Relaxed surfaces of BiVO4 (Pbcn)

Miller indices refer to the conventional cell with roughly a = 5.1 Å, b = 12.0 Å, c = 5.3 Å. A slab's termination, or an adsorbate's site, needn't be the most stable one. Unless it was free, the lattice is the bulk crystal's, which may come from another functional.

A (010) slab (8 Bi, 32 O and 8 V atoms), relaxed in r2SCAN with the first 28 atoms held:
48
Lattice="5.023 0 0 0 5.3067 0 0 0 37.1381" pbc="T T F"
O 0.737 2.885 11.889
O 4.286 5.075 11.889
O 1.775 0.232 13.27
O 3.248 2.422 13.27
Bi 0 3.98 14.199
V 2.511 1.327 14.298
O 3.796 0.449 15.163
O 1.227 2.204 15.163
O 3.796 3.102 15.986
O 1.227 4.858 15.986
Bi 0 1.327 16.949
V 2.511 3.98 16.85
O 1.775 2.885 17.879
O 3.248 5.075 17.879
O 0.737 0.232 19.259
O 4.286 2.422 19.259
Bi 2.511 3.98 20.189
V 0 1.327 20.288
O 3.738 0.449 21.153
O 1.285 2.204 21.153
O 3.738 3.102 21.975
O 1.285 4.858 21.975
V 0 3.98 22.84
Bi 2.511 1.327 22.939
O 0.737 2.885 23.869
O 4.286 5.075 23.869
O 1.775 0.232 25.249
O 3.248 2.422 25.249
O 0.755 0.202 7.302
O 4.268 2.451 7.302
V 0 1.327 8.245
Bi 2.511 3.98 8.293
O 3.731 0.434 9.16
O 1.292 2.22 9.16
O 3.712 3.119 10.013
O 1.31 4.842 10.013
Bi 2.511 1.327 10.934
V 0 3.98 10.868
Bi 0 3.98 26.204
V 2.511 1.327 26.27
O 3.822 0.465 27.125
O 1.201 2.188 27.125
O 3.804 3.087 27.978
O 1.219 4.873 27.978
Bi 0 1.327 28.845
V 2.511 3.98 28.893
O 1.756 2.855 29.837
O 3.267 5.105 29.837
